Relaxed surfaces of Mo2C (Pbcn)

Miller indices refer to the conventional cell with roughly a = 4.7 Å, b = 6.0 Å, c = 5.2 Å. A slab's termination, or an adsorbate's site, needn't be the most stable one. Unless it was free, the lattice is the bulk crystal's, which may come from another functional.

A (111) slab (16 C and 32 Mo atoms), relaxed in r2SCAN:
48
Lattice="7.032 0 0 3.1698 6.9918 0 0 0 26.4328" pbc="T T F"
Mo 3.588 4.343 7.534
C 7.617 1.864 8.118
Mo 7.799 3.974 8.099
C 9.177 5.603 8.093
Mo 5.58 2.03 8.31
Mo 2.62 1.795 8.632
C 5.739 6.741 8.895
Mo 3.651 6.908 8.916
C 4.09 3.278 9.079
Mo 7.785 6.662 9.282
Mo 5.614 4.73 9.463
Mo 2.608 4.421 10.067
Mo 7.527 2.584 10.314
Mo 4.627 2.269 10.839
Mo 2.406 0.354 11.064
C 4.492 0.203 11.3
C 6.057 3.751 11.292
Mo 6.581 0.065 11.518
Mo 7.488 5.177 11.907
C 0.97 1.531 12.094
C 2.543 5.04 12.094
Mo 4.638 4.914 12.318
Mo 2.423 2.973 12.585
Mo 6.551 2.69 13.083
Mo 4.344 0.799 13.35
Mo 1.44 0.517 13.848
Mo 9.426 5.568 14.115
C 2.892 1.959 14.339
C 4.489 5.442 14.339
Mo 6.576 5.305 14.526
Mo 4.313 3.425 14.915
C 6.402 3.287 15.132
C 8.007 6.731 15.141
Mo 1.457 3.136 15.369
Mo 6.267 1.221 15.594
Mo 3.367 0.906 16.119
Mo 4.424 6.061 16.365
Mo 8.45 5.752 16.97
Mo 6.279 3.82 17.151
C 6.804 0.212 17.353
Mo 3.381 3.574 17.517
C 8.325 3.74 17.538
Mo 1.242 1.694 17.8
Mo 5.314 1.46 18.122
C 3.277 1.626 18.314
C 4.887 4.879 18.34
Mo 6.265 6.508 18.334
Mo 3.444 6.138 18.898

A (102) slab (20 C and 40 Mo atoms), relaxed in r2SCAN with the first 24 atoms held:
60
Lattice="6.0534 0 0 0 10.7852 0 0 0 25.0628" pbc="T T F"
Mo 0.74 0.815 10.495
Mo 3.767 0.851 10.515
Mo 2.286 6.243 10.515
Mo 5.313 6.207 10.495
C 3.767 4.763 10.712
C 2.287 10.156 10.712
Mo 2.286 3.283 10.909
Mo 5.313 3.319 10.929
Mo 0.74 8.711 10.929
Mo 3.767 8.675 10.909
C 5.313 1.437 11.853
C 0.74 6.83 11.853
Mo 0.74 4.948 12.776
Mo 3.767 4.984 12.797
Mo 5.313 10.341 12.776
Mo 2.286 10.377 12.797
C 2.287 3.504 12.993
C 3.767 8.897 12.993
Mo 3.767 2.023 13.19
Mo 0.74 2.06 13.21
Mo 2.286 7.416 13.19
Mo 5.313 7.452 13.21
C 0.74 0.178 14.134
C 5.313 5.571 14.134
C 5.258 3.979 7.515
C 0.795 9.371 7.515
C 3.835 0.547 8.223
C 2.218 5.939 8.223
Mo 5.209 2.169 8.366
Mo 0.844 7.562 8.366
Mo 2.428 2.099 8.532
Mo 3.626 7.491 8.532
Mo 3.643 4.49 8.645
Mo 2.411 9.882 8.645
Mo 0.655 4.602 8.676
Mo 5.398 9.994 8.676
C 0.74 2.704 9.557
C 5.313 8.097 9.557
Mo 5.315 3.697 15.038
Mo 0.738 9.09 15.038
Mo 2.221 3.668 15.107
Mo 3.832 9.061 15.107
C 3.766 2.24 15.292
C 2.287 7.632 15.292
Mo 2.269 0.751 15.54
Mo 5.343 0.824 15.526
Mo 3.784 6.144 15.54
Mo 0.711 6.216 15.526
C 0.716 4.293 16.484
C 5.338 9.686 16.484
Mo 0.732 2.308 17.195
Mo 5.322 7.7 17.195
Mo 3.69 2.549 17.304
Mo 2.363 7.942 17.304
Mo 2.401 4.892 17.517
Mo 3.652 10.285 17.517
Mo 5.119 4.832 17.564
Mo 0.934 10.225 17.564
C 2.285 1.087 17.85
C 3.768 6.48 17.85

A (121) slab (20 C and 40 Mo atoms), relaxed in r2SCAN:
60
Lattice="7.032 0 0 -0.6924 9.2527 0 0 0 26.0002" pbc="T T F"
C 3.396 8.835 7.507
C 3.773 5.114 8.24
Mo 5.5 0.719 8.339
C 5.757 2.794 8.276
Mo -0.076 7.762 8.384
Mo 3.637 2.995 8.523
Mo 1.73 5.139 8.456
Mo 2.6 0.32 8.608
Mo 3.85 7.246 8.627
Mo 0.783 2.689 8.684
Mo 5.777 4.839 8.678
C 0.241 6.116 9.502
C 5.396 8.381 9.509
Mo 5.57 2.695 10.527
Mo 3.665 5.004 10.503
Mo 1.752 7.309 10.488
Mo 0.445 0.365 10.591
C 2.544 0.173 10.693
C 0.636 2.478 10.686
Mo 2.73 2.273 10.907
Mo 0.744 4.588 10.92
Mo 5.838 6.839 10.867
Mo 3.924 9.202 10.865
C 4.151 3.488 11.871
C 2.196 5.769 11.852
Mo 0.463 2.364 12.801
Mo 5.585 4.692 12.825
Mo 3.65 6.98 12.832
Mo 1.706 9.24 12.804
C 5.723 6.797 12.998
C 3.786 9.063 13.003
Mo 4.616 1.915 13.175
Mo 2.707 4.242 13.199
Mo 0.771 6.619 13.196
Mo 5.859 8.879 13.168
C 0.973 0.837 14.148
C 6.051 3.118 14.129
Mo 2.426 2.018 15.08
Mo 0.44 4.333 15.093
Mo 5.585 6.657 15.135
Mo 3.671 9.021 15.133
C 2.534 4.128 15.315
C 0.626 6.433 15.307
Mo 2.725 6.242 15.409
Mo 6.537 1.603 15.497
Mo 4.632 3.912 15.474
Mo 0.726 8.55 15.512
C 2.929 0.49 16.498
C 4.113 7.478 16.492
Mo 4.425 1.767 17.322
Mo 2.387 3.917 17.316
Mo 0.57 6.287 17.392
Mo 5.66 8.613 17.373
Mo 1.44 1.468 17.545
Mo 6.565 3.611 17.477
Mo 2.553 8.097 17.616
C 4.445 3.812 17.725
Mo 4.702 5.888 17.661
C 6.428 1.493 17.76
C 6.113 7.024 18.493

A (110) slab (12 C and 24 Mo atoms), relaxed in r2SCAN:
36
Lattice="5.2114 0 0 0 7.6768 0 0 0 24.8303" pbc="T T F"
Mo 2.99 1.508 7.508
Mo 4.827 5.346 7.508
C 1.188 0.839 7.953
C 1.418 4.677 7.953
Mo 0.517 2.805 8.364
Mo 2.089 6.643 8.364
Mo 4.832 0.115 9.116
Mo 2.986 3.954 9.116
C 3.912 2.03 9.174
C 3.906 5.869 9.174
Mo 2.17 1.252 10.11
Mo 0.436 5.09 10.11
Mo 4.816 2.552 10.999
Mo 3.002 6.39 10.999
C 1.293 1.811 11.954
Mo 2.187 3.712 11.954
C 1.313 5.649 11.954
Mo 0.419 7.551 11.954
Mo 3.025 1.061 12.876
C 3.919 2.962 12.877
Mo 4.792 4.899 12.876
C 3.898 6.801 12.877
Mo 0.396 2.222 13.832
Mo 2.21 6.06 13.832
Mo 3.041 3.522 14.721
Mo 4.776 7.36 14.721
Mo 2.226 0.82 15.715
C 1.3 2.743 15.657
Mo 0.38 4.658 15.715
C 1.306 6.582 15.657
Mo 4.695 1.969 16.466
Mo 3.123 5.807 16.466
C 3.794 0.096 16.878
C 4.024 3.935 16.878
Mo 2.221 3.266 17.322
Mo 0.385 7.104 17.322
